Relaxed structures: amorphous SiO2/HfO2 with an oxide layer of 75% B and 25% Sc

Each slab has the added oxide between SiO2 below and HfO2 above. Learned potentials melted, quenched and relaxed it. DFT then relaxed only its middle, for up to 12 steps.

A slab (B6Hf24O108Sc2Si24), relaxed in r2SCAN:
164
Lattice="10.5 0 0 0 10.5 0 0 0 29" pbc="T T F"
O 5.676 0.878 5.308
O 5.989 3.707 5.44
O 4.788 8.552 5.524
O 7.83 5.786 5.715
O 5.156 6.067 6.07
Si 5.198 10.013 6.127
Si 5.959 2.256 6.19
Si 6.423 5.077 6.216
O -0.001 6.681 6.162
O 2.629 6.923 6.202
Si 4.192 7.309 6.43
O 2.158 2.069 6.584
O 1.403 4.589 6.579
Si 8.938 6.659 6.57
O 8.448 8.192 6.563
O 8.978 0.225 6.798
O 7.445 2.252 6.813
O 3.774 10.405 6.796
Si 1.363 6.176 6.902
O 10.113 2.678 7.106
O 6.44 9.789 7.148
O 4.737 2.256 7.29
Si 1.163 3.161 7.266
Si 3.377 1.341 7.38
Si 8.837 1.728 7.41
Si 8.029 9.513 7.356
O 6.666 4.734 7.81
O 4.245 7.67 8.027
O 8.926 6.031 8.081
O 1.363 6.406 8.53
O 6.693 7.176 8.651
O 1.645 3.34 8.821
Si 7.486 5.762 8.764
O 2.813 1.052 8.877
O 8.643 1.626 9.018
O 8.263 9.516 8.966
Si 5.213 7.354 9.268
Si 1.871 2.035 9.77
O 4.724 6.099 10.09
Si 1.333 6.402 10.138
O 0.458 1.365 10.172
O 5.721 8.635 10.184
Si 9.496 2.061 10.338
O 7.753 5.295 10.258
Si 7.305 9.141 10.284
O 9.749 3.652 10.43
O 1.916 7.848 10.588
O 10.339 6.143 10.737
O 2.335 5.326 10.807
Si 9.178 5.042 11.018
O 7.045 0.014 11.107
O 2.595 2.538 11.098
Si 3.874 5.428 11.304
O 8.27 8.216 11.265
B 3.917 2.72 11.402
O 4.494 3.928 11.428
O 2.759 10.097 11.616
O 4.607 1.597 11.769
O 8.816 1.703 11.774
Si 1.735 8.841 11.845
O 0.164 9.241 11.84
Si 7.799 0.619 12.388
Si 3.735 0.472 12.538
Si 9.295 8.662 12.471
O 8.74 4.999 12.564
O 4.079 6.238 12.655
B 7.439 5.17 13.088
O 8.564 9.925 13.188
O 6.925 6.402 13.271
O 2.117 8.218 13.273
O 4.831 10.058 13.371
O 6.707 1.107 13.511
O 6.765 4.047 13.492
O 9.665 7.558 13.62
O 2.866 1.183 13.708
O 1.984 3.4 13.816
B 5.906 0.115 14.036
Sc 5.218 6.889 14.039
O 0.831 5.459 14.068
B 0.888 4.104 14.239
B 2.379 2.224 14.407
Si 10.28 6.544 14.7
O 10.369 3.408 14.863
Sc 2.078 8.708 15.1
O 0.842 10.22 15.081
Hf 6.092 3.561 15.264
O 6.206 10.122 15.255
O 5.079 5.322 15.376
O 9.152 5.681 15.511
O 4.763 2.155 15.607
O 3.804 7.652 15.649
O 2.224 2.12 15.784
Si 9.306 4.085 15.911
O 0.651 7.347 15.882
O 6.73 7.834 15.89
O 7.906 3.342 15.972
B 6.319 9.117 16.121
Hf 0.884 0.795 16.639
Hf 4.009 6.161 16.884
Hf 3.766 2.522 17.282
O 2.854 4.412 17.335
O 9.976 3.952 17.365
O 1.904 9.491 17.381
O 5.506 3.733 17.474
O 6.161 9.374 17.474
O 9.794 0.668 17.741
O 9.218 8.368 17.828
Hf 7.327 7.56 17.878
Hf 0.696 7.752 17.969
O 2.059 1.502 18.246
O 5.457 6.491 18.232
O 2.537 6.784 18.265
O 7.854 5.781 18.526
O 4.419 1.03 18.601
O 0.247 6.123 19.044
Hf 9.382 4.545 19.139
Hf 6.003 4.675 19.113
Hf 9.098 10.066 19.149
Hf 2.136 4.949 19.182
Hf 2.581 10.3 19.161
Hf 5.874 10.348 19.226
O 7.567 0.785 19.323
O 7.423 8.709 19.63
O 0.666 9.142 19.599
O 7.618 3.611 19.716
O 0.671 3.661 19.722
O 4.031 4.013 19.658
O 4.13 9.14 19.685
O 2.342 4.913 21.312
O 5.839 4.916 21.312
O 9.333 4.917 21.313
O 2.341 10.163 21.313
O 5.84 10.167 21.314
O 9.333 10.168 21.314
O 2.345 2.387 21.505
O 5.846 2.39 21.51
O 9.345 2.391 21.51
O 2.346 7.638 21.506
O 5.846 7.64 21.51
O 9.344 7.642 21.51
Hf 0.595 3.504 21.797
Hf 4.095 3.505 21.797
Hf 7.594 3.507 21.799
Hf 0.596 8.754 21.797
Hf 4.096 8.754 21.798
Hf 7.594 8.757 21.801
Hf 2.345 0.918 22.897
Hf 5.845 0.919 22.9
Hf 9.344 0.921 22.899
Hf 2.346 6.167 22.895
Hf 5.845 6.167 22.899
Hf 9.344 6.17 22.898
O 0.598 2.066 23.323
O 4.093 2.066 23.324
O 7.596 2.069 23.325
O 0.592 4.875 23.265
O 4.095 4.873 23.268
O 7.59 4.877 23.272
O 0.597 7.315 23.323
O 4.095 7.316 23.324
O 7.596 7.318 23.326
O 0.592 10.125 23.267
O 4.096 10.124 23.269
O 7.59 10.128 23.274

A slab (B6Hf24O108Sc2Si24), relaxed in r2SCAN:
164
Lattice="10.5 0 0 0 10.5 0 0 0 29" pbc="T T F"
O 1.223 1.496 5.518
O 0.797 4.043 5.511
O 8.543 4.627 5.486
O 10.306 6.548 5.508
O 5.775 4.204 5.747
O 3.434 2.932 5.802
O 0.224 9.252 5.846
Si 10.056 5 5.991
Si 1.808 2.898 6.127
Si 1.114 0.074 6.299
Si 7.151 4.893 6.31
O 6.842 6.506 6.343
O 2.092 7.518 6.339
Si 0.482 7.724 6.391
O 2.669 10.062 6.352
O 4.549 8.046 6.649
Si 4.738 3.371 6.705
Si 3.081 8.616 6.986
Si 5.918 7.465 7.28
O 5.706 2.26 7.475
O 10.038 4.964 7.622
O 0.391 0.531 7.667
O 1.788 3.089 7.764
O 7.397 4.171 7.757
O 6.677 8.809 7.761
O 8.363 1.619 7.852
O 4.088 4.281 7.901
O 0.072 7.45 7.966
Si 7.131 2.637 8.242
Si 9.507 0.617 8.475
Si 2.647 4.184 8.636
O 1.87 5.605 8.626
Si 0.286 5.98 8.647
O 5.611 6.534 8.572
O 2.691 8.867 8.552
O 8.942 9.605 8.579
Si 7.537 9.067 9.107
O 2.813 0.798 9.775
O 6.861 2.515 9.815
Si 3.056 9.688 9.89
O 9.666 1.063 10.014
O 3.013 3.514 10.032
Si 6.372 6.449 10.023
O 10.073 5.945 10.097
O 7.342 7.777 10.069
O 7.016 10.27 10.088
O 7.452 5.267 10.212
O 4.611 9.478 10.361
Si 2.53 2.129 10.687
O 9.279 3.575 10.793
Si 8.915 5.131 10.928
O 1.028 2.435 10.978
O 2.174 9.019 11.051
Si 9.973 2.16 11.164
O 5.29 6.333 11.236
Si 5.862 10.094 11.169
Si 6.306 2.692 11.289
O 5.141 3.765 11.403
O 5.4 1.195 11.554
O 3.197 1.917 12.144
Si 4.946 5.102 12.31
O 7.263 2.754 12.514
O 8.726 5.63 12.463
B 4.312 1.343 12.575
Si 2.474 8.572 12.562
O 6.308 9.382 12.552
O 9.748 1.74 12.684
O 3.384 5.082 12.795
O 1.831 7.152 12.874
O 4.052 8.473 12.919
O 1.819 9.762 13.448
O 6.021 5.074 13.497
O 4.521 0.823 13.747
Si 2.493 6.009 13.818
Si 5.449 8.654 13.756
Sc 8.464 2.364 13.976
Hf 7.787 5.783 14.18
O 6.245 7.408 14.469
O 7.595 0.611 14.582
O 1.176 5.543 14.679
B 1.353 9.557 14.724
O 3.586 6.577 14.84
O 8.984 7.205 14.966
O 0.347 8.683 14.978
O 8.533 4.168 15.176
B 9.555 8.355 15.235
O 4.984 9.266 15.234
B 8.595 0.185 15.299
O 9.71 1.084 15.422
Hf 3.921 0.479 15.635
O 2.031 10.17 15.748
O 8.76 9.397 15.87
B 1.22 5.126 16.002
O 4.178 2.331 16.085
Hf 4.849 7.246 16.223
O 2.123 4.185 16.289
B 10.382 1.446 16.564
O 0.019 2.7 16.993
O 0.316 5.584 17.009
Sc 9.082 4.394 17.219
O 7.45 5.601 17.243
O 3.271 7.951 17.253
Hf 3.636 3.71 17.377
O 4.309 5.575 17.362
O 0.308 0.49 17.498
O 3.766 0.058 17.616
O 7.717 0.735 17.566
O 0.154 8.386 17.996
Hf 2.004 9.398 18.007
Hf 8.964 9.67 18.052
O 5.64 7.604 18.164
O 5.328 2.724 18.571
O 2.429 2.675 18.69
Hf 7.14 6.576 18.931
O 8.002 8.364 18.944
O 8.979 2.916 18.961
Hf 0.538 6.646 19.021
Hf 7.143 1.823 19.058
Hf 0.27 1.917 19.104
Hf 3.873 6.794 19.056
Hf 3.942 1.292 19.168
O 2.212 5.501 19.431
O 9.283 5.742 19.379
O 2.229 8.067 19.532
O 2.056 0.299 19.57
O 5.739 0.399 19.635
O 9.391 0.38 19.615
O 5.522 5.601 19.685
O 0.409 1.52 21.21
O 3.916 1.516 21.205
O 7.421 1.516 21.205
O 0.419 6.772 21.219
O 3.925 6.771 21.21
O 7.42 6.769 21.214
O 0.417 4.246 21.408
O 3.92 4.243 21.395
O 7.419 4.242 21.404
O 0.415 9.491 21.411
O 3.916 9.491 21.404
O 7.419 9.488 21.406
Hf 2.166 0.108 21.693
Hf 5.668 0.105 21.687
Hf 9.165 0.108 21.694
Hf 2.17 5.362 21.694
Hf 5.67 5.36 21.692
Hf 9.167 5.361 21.7
Hf 0.416 2.773 22.794
Hf 3.918 2.773 22.786
Hf 7.416 2.769 22.791
Hf 0.417 8.024 22.804
Hf 3.918 8.022 22.797
Hf 7.417 8.021 22.8
O 2.165 1.481 23.161
O 5.668 1.477 23.156
O 9.163 1.478 23.167
O 2.171 3.921 23.216
O 5.665 3.919 23.217
O 9.165 3.92 23.224
O 2.176 6.73 23.169
O 5.669 6.727 23.17
O 9.166 6.729 23.176
O 2.167 9.173 23.224
O 5.667 9.171 23.22
O 9.165 9.172 23.228

A slab (B6Hf24O108Sc2Si24), relaxed in r2SCAN:
164
Lattice="10.5 0 0 0 10.5 0 0 0 29" pbc="T T F"
O 4.267 8.167 5.329
O 5.078 5.465 5.383
O 4.216 2.88 5.457
O 3.462 0.288 5.572
O 9.48 2.924 5.769
O 6.843 3.628 5.822
O 1.594 2.156 5.851
Si 5.203 6.975 6.008
O 1.657 8.867 5.968
Si 3.172 1.799 6.128
Si 5.261 3.991 6.083
O 6.788 7.422 6.111
Si 3.259 9.254 6.079
O 10.28 0.239 6.205
O 8.656 5.58 6.292
O 9.494 8.159 6.34
Si 0.085 1.847 6.401
Si 8.335 3.964 6.396
Si 0.212 9.227 6.692
Si 8.275 7.118 6.772
O 4.516 6.729 7.448
O 3.715 9.208 7.65
O 3.427 1.845 7.739
O 4.916 3.97 7.695
O 0.013 2.103 8.002
O 8.313 3.641 7.977
O 0.502 9.185 8.31
O 8.092 7.309 8.393
Si 3.869 7.798 8.448
Si 4.4 2.756 8.668
Si 9.313 2.744 8.87
O 2.362 7.375 8.876
O 5.733 1.923 9.063
Si 1.45 8.596 9.463
O 3.192 3.338 9.63
O 8.299 1.833 9.77
O 10.482 3.551 9.776
O 4.666 8.011 9.828
Si 8.152 7.074 10.02
O 2.186 9.908 10.136
Si 1.606 3.403 10.221
Si 6.763 1.566 10.266
O 6.684 6.567 10.464
O 0.522 7.956 10.595
O 9.123 5.923 10.655
O 6.542 0.039 10.751
O 8.541 8.479 10.787
O 1.768 4.843 10.949
O 1.565 1.968 10.988
Si 5.383 7.282 11.081
Si 1.464 0.394 11.235
O 10.396 10.418 11.295
Si 9.976 8.851 11.452
O 6.276 2.421 11.553
O 4.441 6.195 11.807
O 7.962 4.138 12.217
Si 9.028 5.337 12.19
O 5.857 8.396 12.156
Si 6.009 9.998 12.191
O 4.517 0.075 12.487
Si 1.478 5.276 12.468
O 2.152 0.116 12.677
O 10.457 4.746 12.748
Si 6.691 3.366 12.787
O 1.443 6.864 12.823
O 10.187 8.473 13.02
Si 4.251 5.371 13.206
O 8.491 6.467 13.196
B 3.377 10.256 13.152
O 5.411 4.224 13.258
O 2.773 4.671 13.264
O 7.067 10.449 13.332
B 0.449 7.459 13.566
O 7.204 2.495 14.089
Si 7.742 0.961 14.402
O 4.322 6.41 14.433
O 3.388 9.612 14.365
O 9.303 0.766 14.564
O 0.138 6.979 14.808
Hf 8.488 6.87 15.15
O 6.822 5.707 15.291
B 2.391 9.848 15.273
O 1.162 9.305 15.358
O 6.897 8.198 15.848
O 7.134 0.686 15.917
Sc 0.135 0.671 16.002
O 4.817 0.775 16.098
O 9.068 5.19 16.15
Hf 5.235 6.873 16.076
O 2.531 0.357 16.232
O 0.684 2.52 16.209
B 6.007 1.37 16.381
Hf 7.179 4.279 16.648
Sc 0.719 7.746 16.702
O 9.304 7.95 16.789
B 3.749 0.487 16.866
O 6 2.629 16.882
O 3.903 8.139 16.937
Hf 10.488 4.05 17.09
O 5.134 5.176 17.155
O 1.367 5.71 17.286
Hf 7.753 9.209 17.42
O 9.448 0.043 17.557
O 8.687 3.153 17.57
O 3.817 0.202 18.2
B 2.356 5.572 18.253
O 1.258 9.026 18.321
O 6.561 10.47 18.404
O 2.902 4.289 18.571
O 7.042 4.807 18.582
O 7.033 7.737 18.588
Hf 3.166 8.595 18.691
Hf 5.059 3.973 18.939
O 2.806 6.631 18.924
O 0.274 3.853 19.059
Hf 10.313 0.023 19.38
O 1.42 1.25 19.444
O 6.441 2.514 19.603
Hf 8.377 3.41 19.586
Hf 5.27 0.567 19.663
Hf 1.879 3.017 19.881
O 3.976 2.296 19.981
Hf 7.064 6.455 19.98
O 9.317 1.753 20.146
O 4.43 9.19 20.135
O 8.787 5.403 20.188
O 5.223 5.473 20.18
O 9.384 9.053 20.163
O 2.671 0.211 21.786
O 7.921 0.208 21.786
O 2.671 3.709 21.787
O 7.918 3.71 21.788
O 2.671 7.21 21.785
O 7.921 7.206 21.785
O 5.199 0.21 21.987
O 10.451 0.207 21.985
O 5.199 3.713 21.986
O 10.449 3.705 21.987
O 5.2 7.211 21.984
O 10.449 7.208 21.983
Hf 4.088 1.961 22.27
Hf 9.338 1.956 22.271
Hf 4.088 5.462 22.271
Hf 9.338 5.457 22.27
Hf 4.088 8.959 22.27
Hf 9.339 8.958 22.27
Hf 1.427 0.206 23.373
Hf 6.674 0.209 23.373
Hf 1.425 3.705 23.373
Hf 6.673 3.71 23.374
Hf 1.424 7.206 23.372
Hf 6.676 7.208 23.372
O 2.722 1.957 23.744
O 7.969 1.958 23.742
O 2.722 5.46 23.744
O 7.973 5.461 23.745
O 2.722 8.958 23.744
O 7.971 8.961 23.742
O 0.281 1.955 23.798
O 5.528 1.962 23.799
O 0.282 5.456 23.795
O 5.531 5.463 23.797
O 0.281 8.956 23.797
O 5.53 8.959 23.797

A slab (B6Hf24O108Sc2Si24), relaxed in r2SCAN:
164
Lattice="10.5 0 0 0 10.5 0 0 0 29" pbc="T T F"
O 6.141 0.869 5.419
O 4.824 8.987 5.54
O 6.362 3.542 5.646
O 5.346 5.989 5.598
O 8.602 1.873 5.706
O 3.577 0.885 6.04
Si 7.016 2.098 6.046
Si 4.957 0.007 6.147
O 0.947 1.643 6.18
O 10.083 3.88 6.169
O 9.335 6.486 6.23
Si 5.143 7.518 6.207
O 1.465 5.712 6.274
Si 9.977 2.309 6.515
Si 5.979 4.816 6.576
Si 10.425 5.354 6.726
O 6.708 7.78 6.688
O 1.809 9.721 6.832
Si 2.174 0.802 6.86
Si 7.979 6.825 7.106
O 3.753 7.246 7.071
O 7.331 5.355 7.295
Si 2.366 6.455 7.425
O 6.782 2.084 7.659
O 5.356 10.391 7.745
O 5.014 4.557 7.856
O 1.222 7.476 7.97
O 9.706 1.882 8.062
Si 1.21 9.049 8.18
O 10.347 5.186 8.341
O 8.545 7.534 8.425
Si 6.513 0.741 8.516
O 2.41 1.189 8.456
O 10.334 9.829 8.455
O 7.905 10.429 8.535
O 2.702 5.34 8.552
Si 9.359 0.531 8.896
Si 4.13 4.897 9.172
O 2.141 9.29 9.471
Si 2.509 0.312 9.856
Si 10.324 5.282 9.935
O 6.185 1.133 10.041
O 4.779 6.133 10.001
Si 8.374 7.429 10.008
O 4.016 3.675 10.192
O 9.413 0.982 10.45
O 8.89 5.924 10.42
O 6.824 7.684 10.407
O 3.918 0.162 10.563
O 0.107 3.822 10.606
O 0.958 6.244 10.606
O 9.335 8.536 10.682
O 1.449 0.864 10.953
Si 5.673 6.831 11.131
Si 5.231 0.751 11.301
Si 10.491 0.93 11.643
Si 3.924 3.416 11.801
O 4.728 2.072 12.078
O 2.354 3.343 12.119
Si 0.775 3.616 12.083
O 6.509 5.8 12.101
Si 1.143 6.416 12.218
O 4.782 7.704 12.191
Si 9.6 8.665 12.285
O 5.856 10.298 12.406
O 2.712 6.577 12.493
O 10.103 10.189 12.602
O 0.038 2.25 12.655
O 4.636 4.519 12.731
O 0.351 7.718 12.707
O 0.551 5.024 12.876
B 5.916 4.878 13.047
B 3.66 7.395 12.993
O 8.307 8.155 13.032
Sc 7.71 6.46 13.865
Sc 5.297 9.346 14.007
O 6.674 4.697 14.11
O 3.664 8.014 14.185
O 3.605 10.431 14.7
O 6.323 7.562 14.76
B 3.408 1.277 14.858
O 2.163 1.846 14.948
O 4.48 2.151 14.996
O 9.267 6.02 15.071
O 1.347 7.199 15.274
O 0.899 9.967 15.415
Hf 0.3 1.697 15.498
O 9.785 3.355 15.637
B 10.078 9.666 15.602
O 9.249 0.276 15.719
Si 10.367 7.019 15.781
O 9.545 8.441 15.775
Hf 2.558 8.766 15.905
B 6.358 8.098 16.026
O 5.985 9.422 16.039
B 4.404 2.801 16.209
O 4.447 4.129 16.406
Hf 9.003 4.705 16.805
O 6.678 7.271 17.094
O 3.932 6.968 17.19
O 4.212 1.929 17.3
O 10.244 6.355 17.291
O 7.123 4.535 17.38
O 3.691 9.688 17.384
O 0.223 1.578 17.452
O 7.145 1.643 17.508
Hf 5.304 5.51 17.579
O 1.665 8.404 17.703
Hf 5.471 0.115 17.865
Hf 8.907 0.405 17.895
O 7.352 9.701 18.196
O 1.989 3.888 18.644
O 9.275 3.875 18.576
O 9.926 9.442 18.645
Hf 3.511 8.048 18.8
Hf 7.098 2.962 18.952
O 5.254 4.027 19.028
Hf 0.194 7.665 18.955
Hf 0.449 2.761 19.089
Hf 3.587 2.791 19.073
Hf 7.022 7.966 19.095
O 5.241 9.158 19.247
O 5.44 6.639 19.403
O 5.457 1.483 19.505
O 8.893 1.562 19.529
O 8.782 6.928 19.478
O 2.02 1.491 19.571
O 1.963 6.86 19.599
O 0.167 2.698 21.161
O 3.661 2.7 21.159
O 7.169 2.697 21.158
O 0.166 7.947 21.156
O 3.661 7.95 21.156
O 7.169 7.948 21.154
O 7.171 5.422 21.346
O 0.17 0.171 21.351
O 3.669 0.175 21.35
O 7.17 0.173 21.352
O 0.172 5.42 21.352
O 3.669 5.424 21.351
Hf 1.919 1.292 21.644
Hf 5.42 1.29 21.642
Hf 8.921 1.289 21.643
Hf 1.919 6.541 21.642
Hf 5.421 6.539 21.637
Hf 8.922 6.539 21.639
Hf 0.17 3.954 22.745
Hf 3.669 3.957 22.742
Hf 7.171 3.956 22.739
Hf 0.169 9.203 22.741
Hf 3.668 9.206 22.74
Hf 7.17 9.202 22.739
O 1.918 2.664 23.116
O 5.419 2.665 23.11
O 8.92 2.662 23.114
O 1.917 7.914 23.112
O 5.42 7.913 23.105
O 8.919 7.911 23.108
O 1.922 5.107 23.172
O 5.423 5.105 23.166
O 8.919 5.105 23.168
O 1.921 10.356 23.17
O 5.419 10.354 23.169
O 8.92 10.352 23.17

A slab (B6Hf24O108Sc2Si24), relaxed in r2SCAN:
164
Lattice="10.5 0 0 0 10.5 0 0 0 29" pbc="T T F"
O 1.266 4.502 5.485
O 0.423 7.21 5.593
O 9.204 5.132 5.662
O 2.024 1.841 5.81
O 6.231 4.824 5.85
O 7.524 7.031 5.918
O 1.295 9.807 5.878
Si 0.225 5.643 6.049
O 9.134 9.117 6.033
O 6.347 9.361 5.999
O 3.734 3.728 6.194
Si 2.143 3.384 6.314
Si 7.704 5.474 6.256
Si 0.193 8.676 6.318
O 3.873 10.435 6.402
Si 2.305 0.413 6.544
Si 7.675 8.526 6.48
Si 4.957 4.532 6.878
Si 5.14 9.681 7.075
O 4.251 5.845 7.516
O 0.579 5.734 7.643
O 7.866 5.01 7.805
O 4.654 8.32 7.814
O 1.551 3.405 7.856
O 0.396 8.59 7.91
O 2.048 0.667 8.127
O 5.615 3.677 8.095
O 7.579 8.41 8.105
O 5.914 10.472 8.276
O 7.849 2.363 8.544
Si 7.139 3.821 8.624
Si 4.088 7.032 8.604
Si 1.022 4.642 8.767
O 2.556 7.418 8.954
Si 7.001 9.549 9.1
Si 1.189 8.236 9.258
O 8.319 10.464 9.268
Si 2.293 0.456 9.727
O 10.165 4.607 9.678
Si 7.844 1.346 9.904
O 2.151 5.038 9.914
O 3.881 0.315 10.003
O 4.873 6.859 9.966
O 0.181 7.289 10.105
O 1.521 9.577 10.102
O 6.942 4.348 10.176
O 6.854 8.616 10.385
O 6.383 0.894 10.64
O 1.8 1.644 10.735
Si 10.051 5.914 10.688
Si 5.661 7.772 11.047
O 8.896 1.637 11.066
O 8.554 6.129 11.146
Si 4.993 0.179 11.171
Si 7.189 5.33 11.451
Si 2.061 5.282 11.562
O 4.897 9.075 11.654
O 6.219 6.566 11.949
O 0.492 5.54 11.95
Si 1.689 2.418 12.176
O 2.463 3.841 12.188
O 2.816 6.517 12.282
O 4.55 0.923 12.518
Si 9.47 1.469 12.578
O 0.142 2.585 12.56
O 7.203 4.387 12.749
O 10.035 0.008 13.105
O 2.7 9.548 13.28
O 2.302 1.657 13.464
O 8.244 1.936 13.481
Si 3.382 0.48 13.564
Hf 2.189 7.675 13.83
Si 7.432 4.825 14.288
O 8.733 5.785 14.312
O 0.287 8.517 14.337
B 0.089 9.936 14.261
B 7.989 2.209 14.781
O 1.25 6.083 14.911
O 4.064 0.463 15.038
O 6.17 5.559 14.975
O 7.661 3.484 15.172
O 3.551 7.782 15.221
O 0.458 0.193 15.327
O 6.647 9.094 15.262
O 4.115 4.444 15.399
Hf 9.878 6.663 15.542
O 8.021 1.249 15.712
O 0.591 3.134 15.73
Hf 4.753 9.252 15.693
Hf 2.161 4.396 15.774
B 5.292 4.936 15.857
O 8.523 8.016 16.228
B 7.599 9.023 16.218
Hf 0.807 1.494 16.796
O 2.608 2.758 17.195
O 5.701 4.857 17.17
O 9.381 5.668 17.213
O 2.203 5.334 17.436
O 7.559 9.758 17.406
O 4.908 10.024 17.468
O 2.337 0.257 17.576
Hf 7.732 1.469 17.651
O 5.857 2.199 17.655
O 9.696 0.872 17.864
Hf 4.03 1.519 17.926
Sc 7.926 6.948 18.15
O 5.807 7.428 18.1
O 1.763 7.788 18.522
O 9.94 7.808 18.621
O 7.934 3.189 18.658
O 0.603 3.22 18.876
Hf 5.993 4.069 18.921
B 0.634 7.142 18.854
Hf 2.31 4.172 18.981
Sc 9.492 4.41 18.989
B 4.774 7.068 18.969
Hf 6.01 9.368 19.138
Hf 9.31 9.708 19.135
O 4.108 3.156 19.244
Hf 2.486 9.503 19.155
O 4.458 5.814 19.428
O 7.547 0.445 19.538
O 7.595 5.536 19.497
O 0.637 5.897 19.51
O 4.221 8.22 19.522
O 4.144 0.378 19.625
O 7.707 8.375 19.565
O 0.69 10.315 19.653
O 5.918 4.445 21.218
O 9.415 4.449 21.215
O 2.415 4.454 21.215
O 2.41 9.7 21.214
O 5.916 9.696 21.22
O 9.406 9.699 21.218
O 2.415 1.724 21.416
O 5.915 1.721 21.423
O 9.413 1.724 21.419
O 2.413 6.976 21.4
O 5.912 6.97 21.408
O 9.41 6.973 21.404
Hf 0.662 0.61 21.704
Hf 4.163 0.61 21.71
Hf 7.664 0.607 21.711
Hf 0.661 5.859 21.693
Hf 4.161 5.857 21.698
Hf 7.662 5.854 21.698
Hf 2.415 3.196 22.8
Hf 5.917 3.192 22.805
Hf 9.417 3.195 22.803
Hf 2.411 8.44 22.794
Hf 5.913 8.437 22.798
Hf 9.411 8.438 22.797
O 0.666 2.044 23.232
O 4.164 2.043 23.237
O 7.666 2.042 23.239
O 0.664 4.484 23.166
O 4.162 4.483 23.17
O 7.667 4.482 23.173
O 0.663 7.288 23.22
O 4.16 7.288 23.224
O 7.662 7.286 23.225
O 0.658 9.729 23.169
O 4.158 9.728 23.172
O 7.661 9.726 23.178

A slab (B6Hf24O108Sc2Si24), relaxed in r2SCAN:
164
Lattice="10.5 0 0 0 10.5 0 0 0 29" pbc="T T F"
O 4.432 2.27 5.354
O 1.666 3.479 5.47
O 6.175 0.134 5.639
O 9.395 3.806 5.698
O 7.003 2.709 5.771
O 8.606 9.774 6.022
Si 5.783 1.675 6.081
Si 3.135 2.977 6.087
O 7.207 5.324 6.314
O 6.801 7.912 6.295
O 0.163 8.031 6.345
Si 0.353 3.848 6.422
Si 7.929 3.869 6.424
Si 7.053 9.508 6.465
O 0.58 0.2 6.579
O 3.737 4.37 6.652
O 2.503 6.864 6.798
Si 10.016 9.482 6.762
O 0.433 5.36 7.039
O 2.725 1.775 7.092
Si 6.63 6.561 7.2
Si 0.928 6.899 7.251
Si 3.577 5.791 7.397
O 5.041 6.431 7.489
Si 1.262 1.297 7.582
O 0.365 2.667 7.569
O 5.627 1.62 7.715
O 8.175 3.65 8.011
O 6.676 9.743 8.038
O 9.646 9.429 8.33
O 7.392 6.573 8.645
Si 6.426 0.661 8.773
O 2.892 5.455 8.829
O 0.65 7.372 8.807
O 1.536 0.612 9.01
O 7.923 1.244 9.036
Si 8.15 2.818 9.393
Si 10.235 8.517 9.541
O 5.637 0.359 10.109
Si 7.707 6.927 10.185
O 6.869 3.37 10.268
O 8.942 7.945 10.324
O 9.434 2.97 10.402
Si 2.774 5.296 10.432
Si 1.733 0.039 10.484
O 0.619 9.368 10.62
O 3.224 9.936 10.748
O 2.901 3.734 10.915
O 8.151 5.555 10.911
O 3.943 6.262 10.969
O 6.345 7.383 10.961
O 1.393 5.85 11.085
Si 4.587 0.156 11.293
O 1.628 1.369 11.413
Si 7.177 4.392 11.5
O 4.217 1.641 11.809
Si 5.255 6.513 11.825
Si 2.804 2.415 11.857
Si 9.515 3.101 12.034
O 5.874 5.047 12.157
O 5.28 9.809 12.46
O 8.079 3.649 12.605
O 0.167 4.114 12.561
Si 0.987 5.559 12.636
O 9.603 1.633 12.699
O 4.92 7.306 13.192
O 0.081 6.747 13.295
O 2.517 2.734 13.402
O 2.291 5.478 13.574
Si 5.528 8.735 13.643
B 9.88 1.322 14.002
O 7.087 8.574 14.02
B 1.511 2.648 14.287
O 0.647 1.591 14.449
O 8.906 0.821 14.833
Si 0.134 7.178 14.884
O 4.736 9.297 14.966
O 9.841 8.566 15.087
O 1.375 3.656 15.215
B 5.058 0.128 15.27
O 6.38 0.48 15.303
O 4.025 1.021 15.385
O 6.326 4.87 15.381
O 1.651 7.337 15.493
Hf 8.116 9.393 15.488
O 4.113 4.139 15.573
Hf 2.642 5.385 15.556
O 9.938 5.915 15.679
B 5.416 3.986 15.834
O 8.689 3.58 15.928
Sc 7.941 5.682 15.985
Hf 7.605 1.93 16.314
B 3.136 0.954 16.419
O 5.813 2.869 16.623
Hf 0.028 3.687 16.712
O 7.744 7.744 16.771
O 2.352 10.392 16.774
O 3.721 6.57 16.929
O 8.106 0.151 17.2
O 0.184 1.854 17.2
O 2.914 2.08 17.226
Sc 2.511 8.349 17.162
O 1.542 4.977 17.365
O 4.938 0.403 17.759
O 7.824 5.414 17.987
O 0.661 7.469 18.093
Hf 4.573 2.308 18.431
O 7.905 2.496 18.384
Hf 1.325 0.988 18.543
O 4.743 4.254 18.659
O 3.939 8.376 18.66
B 0.207 8.659 18.653
O 1.231 9.527 18.746
O 10.2 4.02 18.836
Hf 4.441 6.19 18.779
Hf 7.928 7.479 18.753
O 9.414 8.955 18.95
Hf 0.892 5.72 19.114
Hf 8.143 0.454 19.168
O 6.875 9.202 19.206
Hf 8.341 4.192 19.384
Hf 5.017 9.836 19.352
O 6.248 6.677 19.649
O 9.951 1.168 19.69
O 3.006 1.442 19.652
O 2.707 6.281 19.727
O 9.513 6.368 19.727
O 6.179 1.259 19.751
O 1.046 5.211 21.341
O 4.545 5.214 21.339
O 8.055 5.213 21.341
O 1.047 10.461 21.34
O 4.548 10.465 21.34
O 8.055 10.461 21.341
O 1.046 2.49 21.536
O 4.543 2.493 21.533
O 8.044 2.49 21.538
O 1.043 7.739 21.54
O 4.543 7.741 21.536
O 8.04 7.739 21.539
Hf 2.794 1.378 21.823
Hf 6.293 1.38 21.825
Hf 9.795 1.377 21.824
Hf 2.792 6.629 21.825
Hf 6.291 6.628 21.827
Hf 9.792 6.627 21.827
Hf 1.046 3.963 22.925
Hf 4.544 3.964 22.924
Hf 8.047 3.963 22.925
Hf 1.044 9.214 22.926
Hf 4.544 9.214 22.925
Hf 8.044 9.213 22.925
O 2.793 0.009 23.296
O 6.296 0.008 23.295
O 9.796 0.007 23.298
O 2.796 2.817 23.35
O 6.292 2.818 23.349
O 9.796 2.817 23.348
O 2.794 5.259 23.298
O 6.295 5.257 23.296
O 9.796 5.258 23.3
O 2.794 8.069 23.351
O 6.29 8.067 23.353
O 9.791 8.067 23.35
